Relaxed structures from a DFT study of these cases:
- an O vacancy near the interface of amorphous HfO2 on amorphous InGaZn4O7
- an O vacancy with added N near the interface of amorphous HfO2 on amorphous InGaZn4O7

They can include metastable forms and reference structures, such as a clean host or a free molecule. Learned potentials proposed many of the starting structures, and made any amorphous part.

A periodic cell (Ga11Hf40In11NO156Zn44, charge +1), relaxed in r2SCAN:
263
Lattice="11 0 0 0 11 0 0 0 26.5684" pbc="T T T"
O 4.476 8.548 0.055
Zn 10.113 0.888 0.438
O 10.914 7.093 0.538
O 3.044 6.397 0.595
In 1.596 2.639 0.818
O 6.808 8.951 0.915
Zn 7.409 7.096 1.111
O 2.067 9.911 1.109
N 10.004 9.986 1.168
O 6.202 5.557 1.268
Zn 5.852 1.812 1.412
Zn 2.987 8.293 1.418
O 1.392 4.567 1.458
O 5.212 10.957 1.524
In 7.949 10.528 1.681
O 10.781 2.034 1.947
Zn 4.444 5.926 1.975
Zn 3.325 0.038 2.09
Zn 10.187 8.213 2.121
O 7.737 1.545 2.302
O 2.603 1.829 2.454
O 5.273 3.322 2.475
Zn 5.567 9.113 2.517
O 8.801 4.258 2.672
Zn 6.838 4.396 2.721
Ga 9.205 2.511 2.82
O 8.487 7.374 2.753
O 4.271 7.765 2.853
Zn 1.457 5.207 3.237
Zn 0.905 1.884 3.627
O 3.444 5.424 3.629
O 7.018 9.979 3.616
In 3.689 3.206 3.744
O 0.118 6.509 3.684
O 10.256 9.194 4.008
O 3.951 10.594 3.962
In 9.024 5.808 4.096
Zn 5.74 0.261 4.367
O 1.682 3.528 4.426
O 9.91 1.91 4.498
O 2.19 8.371 4.538
Zn 8.237 8.756 4.498
O 7.043 4.939 4.624
Ga 3.614 7.058 4.594
Zn 10.144 10.983 4.711
Ga 0.409 7.948 4.785
O 5.027 2.092 5.003
O 1.253 0.35 5.054
Ga 2.707 10.06 5.14
Zn 6.348 3.41 5.48
O 8.257 7.234 5.68
O 5.028 7.411 5.713
O 10.013 4.987 5.847
Zn 1.009 4.712 5.9
Zn 9.534 3.103 6.099
Zn 6.509 6.183 6.104
O 8.878 10.433 6.096
O 2.354 6.105 6.263
O 5.981 10.881 6.375
Ga 1.171 1.383 6.616
O 0.094 7.944 6.597
O 7.743 2.452 6.729
Zn 5.345 9.02 6.731
Zn 4.659 1.349 6.754
Ga 7.665 0.535 6.921
O 0.427 3.015 6.925
O 5.327 4.515 6.883
O 3.27 9.526 6.855
In 9.458 6.577 7.32
Zn 10.179 9.585 7.334
O 2.84 1.168 7.38
Zn 3.684 5.308 7.462
Zn 1.979 7.669 7.553
O 0.125 0.301 7.701
O 7.613 5.542 7.961
O 6.339 8.36 8.329
In 6.572 3.668 8.412
Ga 2.659 10.479 8.441
O 5.221 2.034 8.505
O 7.705 0.292 8.736
Zn 0.632 3.884 8.72
O 10.653 5.555 8.74
O 9.385 8.409 8.727
O 3.488 6.9 8.843
O 2.594 4.156 8.876
O 1.487 9.088 8.857
Zn 3.307 2.37 9.205
Ga 0.251 0.926 9.441
Zn 4.627 8.365 9.42
Zn 5.771 0.542 9.58
In 6.733 6.464 9.599
O 4.215 10.267 9.552
O 2.057 0.782 9.82
In 7.697 9.354 9.778
O 10.729 2.597 9.874
O 5.345 4.898 10.021
In 10.917 8.924 10.261
Zn 8.278 1.373 10.416
O 7.372 3.131 10.4
In 3.289 5.494 10.432
O 10.119 10.872 10.383
Ga 10.273 5.893 10.479
O 6.056 8.003 10.84
O 8.421 6.113 10.886
O 0.533 7.109 11.05
O 4.042 2.13 11.053
O 6.916 10.998 11.085
Zn 5.575 3.356 11.346
In 3.377 0.012 11.488
O 8.918 8.86 11.487
Zn 8.41 4.264 11.651
Zn 10.807 2.623 11.84
O 10.418 4.549 11.761
O 1.637 9.819 11.904
O 2.276 4.591 12.086
O 3.719 6.885 12.082
Zn 2.081 7.962 12.081
Zn 9.373 10.623 12.223
O 9.098 1.612 12.278
Zn 2.747 2.668 12.471
Zn 8.262 7.381 12.537
Ga 5.168 7.967 12.537
O 4.715 9.751 12.552
Zn 6.379 10.774 12.934
O 5.148 4.021 13.138
Zn 0.585 5.499 13.064
O 1 1.804 13.154
O 6.499 7.035 13.442
O 3.733 0.962 13.458
O 8.18 4.11 13.581
Zn 3.522 5.173 13.551
Zn 1.045 10.818 13.558
O 1.381 7.226 13.719
O 6.55 1.609 13.764
Ga 8.274 2.272 13.845
O 9.538 6.677 13.851
O 10.212 10.009 13.855
Zn 6.46 5.07 14.037
Zn 10.709 8.151 14.299
O 7.162 9.596 14.29
O 2.989 3.232 14.446
Zn 4.057 10.333 14.631
Hf 4.842 2.254 14.679
O 10.993 4.337 14.673
O 4.483 8.347 14.753
O 2.084 9.968 15.005
Hf 1.165 2.783 15.097
O 9.302 1.502 15.156
Hf 9.283 5.282 15.324
O 3.145 5.887 15.336
Hf 2.541 7.819 15.368
Hf 8.746 10.336 15.376
Hf 6.495 7.869 15.533
O 7.276 5.923 15.634
O 4.783 0.733 16.047
O 5.227 3.836 15.955
O 0.62 7.889 16.105
O 8.461 8.351 16.109
O 8.247 3.768 16.231
O 0.841 1.252 16.275
O 7.56 0.441 16.588
O 10.279 9.996 16.6
O 1.972 3.499 16.865
Hf 3.528 4.781 17.005
O 5.316 6.525 16.999
Hf 1.305 10.344 17.003
O 9.799 6.009 17.122
O 5.869 9.072 17.062
Hf 8.801 2.061 17.197
O 2.859 8.761 17.195
Hf 6.658 4.683 17.381
Hf 10.102 8.011 17.429
Hf 5.844 0.044 17.7
O 10.297 3.482 18.054
Hf 4.429 7.899 18.209
O 10.13 0.983 18.346
O 7.273 2.796 18.296
O 2.996 6.189 18.337
O 2.054 0.549 18.409
Hf 0.986 2.242 18.404
O 4.919 4.225 18.456
O 0.349 9.318 18.635
O 7.705 5.799 18.763
O 8.77 8.614 18.908
O 4.63 9.865 18.985
O 7.449 0.179 19.054
O 5.111 1.452 19.23
Hf 9.614 5.078 19.17
O 2.288 3.699 19.344
O 0.301 6.725 19.292
Hf 9.346 10.56 19.56
O 5.627 7.376 19.819
Hf 4.203 3.195 20.044
Hf 1.858 5.583 20.091
Hf 7.664 7.599 20.246
Hf 7.19 1.926 20.291
O 8.641 3.582 20.354
Hf 1.12 8.706 20.361
O 0.566 1.972 20.47
O 2.798 7.506 20.57
Hf 4.337 10.915 20.617
O 10.928 4.614 20.773
O 8.943 1.042 20.878
O 9.022 6.37 20.925
O 10.915 10.307 21.026
O 5.921 3.383 21.09
O 2.407 10.163 21.087
O 3.359 1.645 21.192
O 3.592 4.922 21.244
O 8.353 9.46 21.276
O 6.137 0.486 21.455
Hf 9.975 2.679 21.55
Hf 4.694 7.3 21.666
Hf 1.573 0.869 21.87
O 4.809 9.36 21.856
O 0.128 7.914 21.974
O 6.756 7.88 22.136
O 1.448 5.813 22.329
Hf 10.243 5.791 22.431
O 7.865 2.483 22.703
O 5.72 5.825 22.664
Hf 9.869 9.88 22.745
Hf 6.639 9.953 22.679
O 1.731 2.978 22.848
O 10.764 1.113 22.955
Hf 6.536 4.009 22.959
Hf 2.913 4.467 23.145
O 10.305 3.836 23.243
O 8.305 5.436 23.406
O 3.582 7.481 23.375
Hf 1.535 7.582 23.536
O 4.644 3.362 23.58
O 8.313 10.841 23.582
O 8.93 8.234 23.706
O 2.223 0.654 23.887
O 0.431 9.403 24.041
Hf 7.135 7.016 24.061
O 5.763 0.531 24.23
O 10.975 6.552 24.424
Hf 0.543 2.373 24.492
O 6.167 8.853 24.481
Hf 7.707 1.454 24.646
O 2.475 5.669 24.748
Hf 4.028 1.736 24.794
Zn 9.175 4.123 24.938
O 7.254 3.533 24.993
O 5.659 6.036 25.21
O 9.545 1.901 25.353
O 2.441 2.944 25.401
Hf 3.982 7.099 25.425
O 2.1 8.218 25.398
Hf 9.905 7.955 25.499
O 0.037 4.064 25.743
Hf 1.768 10.27 25.657
O 3.713 10.977 25.814
O 8.238 6.968 25.88
Hf 5.626 10.134 26.066
O 0.88 1.056 26.15
O 7.312 0.373 26.331
O 5.087 2.532 26.294
Zn 5.93 4.333 26.272
O 10.357 9.771 26.276
Hf 1.133 5.682 26.391

A periodic cell (Ga11Hf40In11NO156Zn44, charge +4, net moment 1 μB), relaxed in r2SCAN:
263
Lattice="11 0 0 0 11 0 0 0 26.5684" pbc="T T T"
Zn 9.744 1.004 0.154
O 9.933 9.774 0.186
O 10.905 7.146 0.509
O 3.04 6.441 0.607
In 1.369 2.505 0.873
Zn 7.383 7.042 0.869
O 6.909 8.999 0.96
O 2.223 9.876 1.062
O 6.195 5.547 1.172
N 9.653 9.689 1.416
O 5.352 0.157 1.478
Zn 5.606 2.07 1.47
O 1.332 4.489 1.491
Zn 3.316 8.361 1.511
O 10.5 1.812 1.811
In 7.5 10.766 1.912
Zn 4.357 5.663 1.976
Zn 3.432 0.038 2.1
Zn 10.044 7.778 2.266
O 7.497 1.732 2.536
O 2.473 1.759 2.491
O 5.015 3.611 2.464
O 8.791 4.274 2.701
Zn 6.807 4.446 2.683
O 8.177 7.243 2.733
Zn 6.261 8.287 2.833
Ga 9.129 2.514 2.864
O 4.489 7.598 2.879
Zn 1.309 5.171 3.268
O 10.952 6.517 3.628
Zn 0.831 1.803 3.668
O 3.253 5.425 3.665
In 3.54 3.195 3.821
O 6.997 9.863 3.785
O 10.19 9.108 4.026
O 3.863 10.559 3.952
In 8.871 5.77 4.202
Zn 5.618 0.121 4.422
O 1.536 3.494 4.434
O 9.917 1.861 4.476
O 2.171 8.303 4.476
O 6.921 4.913 4.611
Ga 3.621 7.021 4.573
Zn 10.159 10.92 4.725
Ga 0.391 7.903 4.799
Zn 8.285 8.902 4.906
O 4.944 2.06 4.961
O 1.192 0.281 5.091
Ga 2.651 9.997 5.143
Zn 6.288 3.352 5.47
O 8.193 7.195 5.74
O 5 7.384 5.725
O 9.958 4.959 5.87
Zn 0.958 4.678 5.966
Zn 9.513 3.059 6.128
O 8.887 10.405 6.147
Zn 6.431 6.121 6.18
O 2.275 6.061 6.327
O 5.951 10.851 6.399
Ga 1.136 1.354 6.644
O 0.054 7.905 6.595
Zn 4.625 1.339 6.747
O 7.711 2.417 6.692
Zn 5.283 8.982 6.779
O 3.233 9.486 6.848
Ga 7.634 0.518 6.941
O 0.387 2.986 6.948
O 5.276 4.468 6.885
O 2.811 1.132 7.375
In 9.426 6.549 7.37
Zn 10.251 9.557 7.432
Zn 3.634 5.262 7.483
Zn 1.929 7.607 7.605
O 0.061 0.316 7.725
O 7.569 5.505 7.961
O 6.325 8.333 8.342
In 6.53 3.642 8.424
Ga 2.635 10.448 8.443
O 5.198 2 8.494
O 7.692 0.272 8.745
Zn 0.615 3.863 8.751
O 10.656 5.548 8.754
O 9.375 8.376 8.766
O 1.402 9.091 8.822
O 2.572 4.128 8.893
O 3.459 6.892 8.866
Zn 3.288 2.344 9.206
Zn 4.615 8.343 9.444
Ga 0.23 0.915 9.47
Zn 5.751 0.517 9.583
In 6.708 6.446 9.605
O 4.187 10.238 9.552
O 2.04 0.756 9.822
In 7.694 9.34 9.802
O 10.704 2.585 9.892
O 5.322 4.882 10.02
In 10.911 8.917 10.324
Zn 8.271 1.357 10.418
O 7.354 3.111 10.397
In 3.271 5.481 10.441
O 10.1 10.859 10.408
Ga 10.266 5.89 10.49
O 8.407 6.109 10.877
O 6.056 7.994 10.855
O 4.034 2.112 11.043
O 0.535 7.09 11.084
O 6.9 10.983 11.087
Zn 5.565 3.339 11.345
In 3.36 0.006 11.488
O 8.921 8.868 11.534
Zn 8.4 4.248 11.625
O 10.402 4.544 11.765
Zn 10.803 2.627 11.85
O 1.613 9.802 11.914
O 2.262 4.592 12.092
O 3.706 6.878 12.11
Zn 2.072 7.949 12.123
O 9.096 1.61 12.28
Zn 9.374 10.632 12.26
Zn 2.757 2.675 12.458
Zn 8.23 7.362 12.513
Ga 5.155 7.969 12.535
O 4.692 9.749 12.566
Zn 6.355 10.785 12.925
Zn 0.599 5.509 13.038
O 1.011 1.798 13.148
O 5.144 4.025 13.127
O 3.745 0.984 13.449
Zn 3.522 5.189 13.545
O 6.483 7.055 13.461
O 8.17 4.115 13.568
Zn 1.052 10.822 13.559
O 6.551 1.611 13.755
Ga 8.271 2.274 13.83
O 9.533 6.677 13.81
O 1.34 7.247 13.777
O 10.204 10.053 13.939
Zn 6.444 5.08 14.032
Zn 10.648 8.168 14.275
O 7.124 9.627 14.326
O 2.999 3.258 14.443
O 0.011 4.324 14.639
Zn 4.074 10.364 14.633
Hf 4.849 2.268 14.659
O 4.472 8.364 14.784
O 2.116 10.017 15.006
O 9.316 1.521 15.145
Hf 1.178 2.774 15.062
Hf 9.284 5.258 15.23
O 3.132 5.929 15.328
Hf 2.552 7.872 15.361
Hf 8.695 10.354 15.387
Hf 6.515 7.88 15.53
O 7.306 5.943 15.622
O 5.256 3.875 15.924
O 4.769 0.762 16.052
O 0.555 8.212 16.104
O 8.55 8.378 16.082
O 8.251 3.766 16.206
O 0.883 1.256 16.285
O 7.509 0.513 16.537
O 1.996 3.505 16.839
O 10.124 10.217 16.892
Hf 3.553 4.795 16.951
O 9.849 5.953 17.033
O 5.346 6.552 16.974
Hf 1.288 10.33 16.99
Hf 8.794 2.076 17.145
O 5.89 9.093 17.06
O 2.856 8.773 17.2
Hf 6.682 4.718 17.343
Hf 10.151 7.902 17.492
Hf 5.837 0.065 17.681
O 10.316 3.376 18.071
Hf 4.447 7.925 18.184
O 10.209 0.933 18.29
Hf 1.098 2.246 18.346
O 7.321 2.848 18.294
O 3.004 6.21 18.285
O 2.071 0.493 18.424
O 4.957 4.268 18.414
O 7.764 5.837 18.742
O 0.393 9.232 18.658
O 8.758 8.578 18.864
O 7.498 0.193 18.998
O 4.652 9.878 19.011
Hf 9.662 5.044 19.129
O 0.24 6.599 19.119
O 5.165 1.475 19.217
O 2.341 3.727 19.298
Hf 9.348 10.488 19.53
O 5.656 7.354 19.762
Hf 4.26 3.253 20.003
Hf 1.882 5.628 19.989
Hf 7.697 7.523 20.17
Hf 7.239 1.957 20.251
O 0.657 2.017 20.434
O 8.664 3.634 20.37
Hf 1.278 8.904 20.381
O 2.845 7.568 20.495
Hf 4.431 10.964 20.634
O 9.022 1.091 20.75
O 10.982 4.601 20.722
O 9.114 6.392 20.901
O 10.975 10.408 20.986
O 5.961 3.398 21.06
O 3.468 1.717 21.192
O 3.638 5.001 21.156
O 8.462 9.496 21.249
O 2.508 10.276 21.167
O 6.229 0.491 21.446
Hf 10.038 2.693 21.485
Hf 4.748 7.337 21.6
Hf 1.683 1.004 21.868
O 4.842 9.376 21.905
O 0.297 8.118 22
O 6.814 7.924 22.051
O 1.442 5.859 22.268
Hf 10.29 5.75 22.395
O 5.853 5.856 22.535
O 7.901 2.476 22.633
Hf 6.756 9.943 22.631
Hf 9.975 9.926 22.718
O 10.865 1.153 22.921
O 1.898 3.059 22.938
Hf 6.594 4.046 22.898
Hf 3.026 4.648 23.078
O 10.391 3.851 23.175
O 3.607 7.12 23.282
O 8.373 5.433 23.379
Hf 1.573 7.56 23.51
O 8.399 10.871 23.541
O 4.682 3.477 23.595
O 8.981 8.241 23.618
O 2.31 0.674 23.901
Hf 7.185 7.041 23.951
O 5.852 0.594 24.309
O 0.013 6.587 24.407
O 0.243 9.413 24.355
Hf 7.713 1.512 24.524
Hf 0.599 2.404 24.481
O 6.324 8.923 24.453
Hf 4.054 1.852 24.811
O 2.428 5.652 24.811
O 7.26 3.565 24.902
Zn 9.207 4.157 24.869
O 9.562 2.082 25.122
O 5.706 6.107 25.106
O 2.406 8.434 25.123
Hf 3.991 7.071 25.443
Hf 9.95 8.012 25.404
O 2.406 2.799 25.599
Hf 1.98 10.366 25.643
O 0.046 4.076 25.736
O 8.298 6.971 25.762
O 3.861 0.074 25.854
O 0.684 0.913 26.085
Hf 5.753 10.155 26.075
Zn 5.989 4.41 26.154
O 5.116 2.669 26.273
O 7.669 0.443 26.372
Hf 1.123 5.638 26.456
O 4.623 8.559 26.556

A periodic cell (Ga11Hf40In11NO156Zn44, charge +2, net moment 1 μB), relaxed in r2SCAN:
263
Lattice="11 0 0 0 11 0 0 0 26.5684" pbc="T T T"
O 4.597 8.558 0
Zn 9.833 0.85 0.112
O 9.922 9.807 0.115
O 10.941 7.111 0.486
O 3.053 6.424 0.608
In 1.374 2.515 0.848
Zn 7.389 7.028 0.88
O 6.876 8.965 0.964
O 2.216 9.88 1.071
O 6.189 5.534 1.175
N 9.568 9.616 1.423
O 5.36 0.118 1.522
Zn 5.675 2.02 1.457
O 1.344 4.489 1.482
Zn 3.286 8.348 1.5
O 10.517 1.791 1.797
In 7.665 10.699 1.897
Zn 4.355 5.657 1.967
Zn 3.445 0.037 2.085
Zn 9.999 7.859 2.231
O 5.017 3.577 2.438
O 7.495 1.693 2.518
O 2.467 1.755 2.472
O 8.778 4.259 2.695
Zn 6.794 4.431 2.683
Ga 9.12 2.496 2.816
O 8.133 7.227 2.76
Zn 6.234 8.314 2.809
O 4.468 7.604 2.88
Zn 1.29 5.192 3.246
Zn 0.808 1.799 3.624
O 10.932 6.546 3.602
O 3.244 5.423 3.659
In 3.522 3.187 3.78
O 6.995 9.864 3.782
O 3.851 10.57 3.958
O 10.159 9.139 4.096
In 8.86 5.781 4.177
Zn 5.626 0.139 4.356
O 1.515 3.494 4.407
O 9.893 1.873 4.46
O 2.155 8.305 4.484
O 6.913 4.912 4.611
Ga 3.615 7.031 4.551
Zn 10.127 10.948 4.731
Ga 0.367 7.914 4.79
O 4.925 2.068 4.949
Zn 8.262 8.904 4.91
O 1.184 0.298 5.078
Ga 2.635 10.006 5.136
Zn 6.261 3.36 5.462
O 4.971 7.38 5.735
O 8.174 7.195 5.752
Zn 0.943 4.672 5.938
O 9.944 4.965 5.852
Zn 9.492 3.067 6.093
Zn 6.423 6.13 6.171
O 8.861 10.424 6.165
O 2.25 6.048 6.334
O 5.931 10.859 6.373
Ga 1.128 1.361 6.628
O 0.047 7.899 6.597
Zn 4.608 1.332 6.726
O 7.692 2.429 6.691
Zn 5.269 8.995 6.762
O 3.215 9.496 6.844
Ga 7.601 0.53 6.938
O 0.367 2.987 6.936
O 5.269 4.48 6.886
O 2.799 1.144 7.371
In 9.417 6.548 7.364
Zn 10.229 9.559 7.412
Zn 3.624 5.269 7.473
Zn 1.91 7.605 7.599
O 0.072 0.308 7.716
O 7.565 5.506 7.975
O 6.308 8.339 8.33
In 6.521 3.646 8.42
Ga 2.621 10.451 8.438
O 5.188 2.002 8.48
O 7.665 0.283 8.743
Zn 0.607 3.863 8.737
O 9.359 8.379 8.749
O 10.637 5.539 8.753
O 1.399 9.087 8.826
O 2.564 4.126 8.889
O 3.446 6.891 8.861
Zn 3.284 2.344 9.202
Zn 4.606 8.34 9.439
Ga 0.225 0.917 9.46
O 4.178 10.24 9.541
Zn 5.736 0.524 9.585
In 6.712 6.441 9.623
O 2.034 0.761 9.817
In 7.672 9.34 9.787
O 10.704 2.587 9.889
O 5.315 4.879 10.015
In 10.891 8.915 10.313
Zn 8.256 1.367 10.419
O 7.353 3.123 10.398
In 3.265 5.477 10.437
O 10.082 10.861 10.383
Ga 10.262 5.883 10.494
O 6.047 7.996 10.847
O 8.408 6.103 10.894
O 4.037 2.109 11.04
O 0.531 7.093 11.062
O 6.894 10.991 11.086
Zn 5.566 3.342 11.35
In 3.36 0.004 11.488
O 8.901 8.853 11.499
Zn 8.398 4.252 11.657
O 10.409 4.544 11.773
Zn 10.802 2.624 11.853
O 1.616 9.808 11.894
O 2.267 4.585 12.09
O 3.719 6.878 12.083
Zn 2.089 7.959 12.085
Zn 9.336 10.628 12.225
O 9.088 1.618 12.277
Zn 2.759 2.667 12.469
O 4.699 9.747 12.54
Zn 8.253 7.37 12.55
Ga 5.162 7.966 12.55
Zn 6.358 10.781 12.933
O 5.155 4.024 13.127
Zn 0.585 5.514 13.061
O 1.011 1.807 13.15
O 3.751 0.968 13.453
Zn 3.536 5.186 13.532
O 6.49 7.032 13.454
O 8.184 4.123 13.591
Zn 1.039 10.824 13.553
O 1.387 7.241 13.728
O 6.56 1.615 13.76
Ga 8.28 2.286 13.847
O 10.21 10.023 13.842
O 9.553 6.689 13.851
Zn 6.461 5.061 14.065
Zn 10.717 8.171 14.289
O 7.159 9.609 14.28
O 3.009 3.244 14.443
Zn 4.063 10.351 14.639
Hf 4.857 2.261 14.672
O 0.011 4.357 14.673
O 4.488 8.368 14.752
O 2.093 9.987 14.996
O 9.322 1.523 15.149
Hf 1.181 2.8 15.081
Hf 9.311 5.306 15.334
O 3.165 5.909 15.311
Hf 2.551 7.838 15.371
Hf 8.744 10.364 15.356
Hf 6.5 7.881 15.529
O 7.31 5.945 15.642
O 5.274 3.866 15.922
O 4.794 0.754 16.053
O 0.632 7.937 16.105
O 8.473 8.378 16.093
O 8.283 3.791 16.239
O 0.861 1.278 16.269
O 7.568 0.476 16.57
O 10.279 10.043 16.58
O 2.001 3.518 16.847
Hf 3.564 4.792 16.961
O 5.337 6.552 16.983
Hf 1.315 10.374 16.99
O 9.841 6.049 17.135
O 5.878 9.096 17.05
Hf 8.829 2.074 17.192
O 2.868 8.793 17.203
Hf 6.692 4.709 17.375
Hf 10.098 8.067 17.401
Hf 5.872 0.064 17.695
O 10.337 3.513 18.04
Hf 4.446 7.925 18.201
O 10.174 1.027 18.345
O 7.314 2.832 18.3
O 3.017 6.203 18.285
O 2.083 0.57 18.395
Hf 1.03 2.271 18.378
O 4.951 4.242 18.421
O 0.325 9.387 18.631
O 7.736 5.829 18.767
O 8.772 8.655 18.88
O 7.505 0.214 19.036
O 4.678 9.878 19.003
O 5.156 1.463 19.221
Hf 9.643 5.09 19.154
O 2.336 3.72 19.32
O 0.398 6.835 19.345
Hf 9.407 10.582 19.549
O 5.682 7.401 19.78
Hf 4.246 3.21 20.007
Hf 1.928 5.623 20.033
Hf 7.711 7.615 20.208
Hf 7.239 1.945 20.28
O 8.681 3.622 20.347
Hf 1.173 8.732 20.316
O 0.645 2.018 20.469
O 2.887 7.561 20.498
Hf 4.396 10.929 20.63
O 10.982 4.644 20.72
O 9.005 1.073 20.861
O 9.104 6.424 20.898
O 10.99 10.355 21.015
O 5.951 3.388 21.069
O 2.469 10.189 21.073
O 3.426 1.67 21.183
O 3.661 4.985 21.174
O 8.445 9.496 21.271
O 6.197 0.497 21.452
Hf 10.035 2.704 21.511
Hf 4.756 7.349 21.62
Hf 1.649 0.892 21.835
O 4.826 9.387 21.93
O 0.23 8.049 22.02
O 6.809 7.951 22.09
O 1.477 5.86 22.285
Hf 10.303 5.805 22.397
O 5.859 5.866 22.547
O 7.906 2.501 22.651
Hf 9.942 9.912 22.734
Hf 6.721 9.982 22.677
O 10.873 1.139 22.932
O 1.913 3.049 22.947
Hf 6.6 4.057 22.904
Hf 3.032 4.623 23.091
O 10.412 3.867 23.183
O 3.62 7.185 23.306
O 8.393 5.45 23.366
Hf 1.571 7.58 23.52
O 4.705 3.467 23.603
O 8.389 10.882 23.569
O 8.991 8.247 23.659
O 2.347 0.628 23.865
Hf 7.21 7.056 23.978
O 5.846 0.57 24.262
O 0.287 9.41 24.314
O 0.038 6.59 24.417
Hf 0.618 2.396 24.464
O 6.312 8.915 24.486
Hf 7.703 1.516 24.571
Hf 4.064 1.823 24.785
O 2.474 5.634 24.809
O 7.291 3.586 24.916
Zn 9.231 4.148 24.863
O 9.57 2.04 25.15
O 5.726 6.098 25.119
O 2.361 8.382 25.192
Hf 4.012 7.071 25.441
Hf 9.973 8.048 25.471
O 2.438 2.795 25.579
Hf 1.994 10.342 25.642
O 0.068 4.05 25.736
O 8.325 6.969 25.784
O 3.866 0.071 25.863
O 0.75 0.919 26.063
Hf 5.758 10.155 26.118
O 5.167 2.616 26.25
Zn 5.988 4.389 26.16
O 7.575 0.432 26.36
Hf 1.144 5.634 26.426
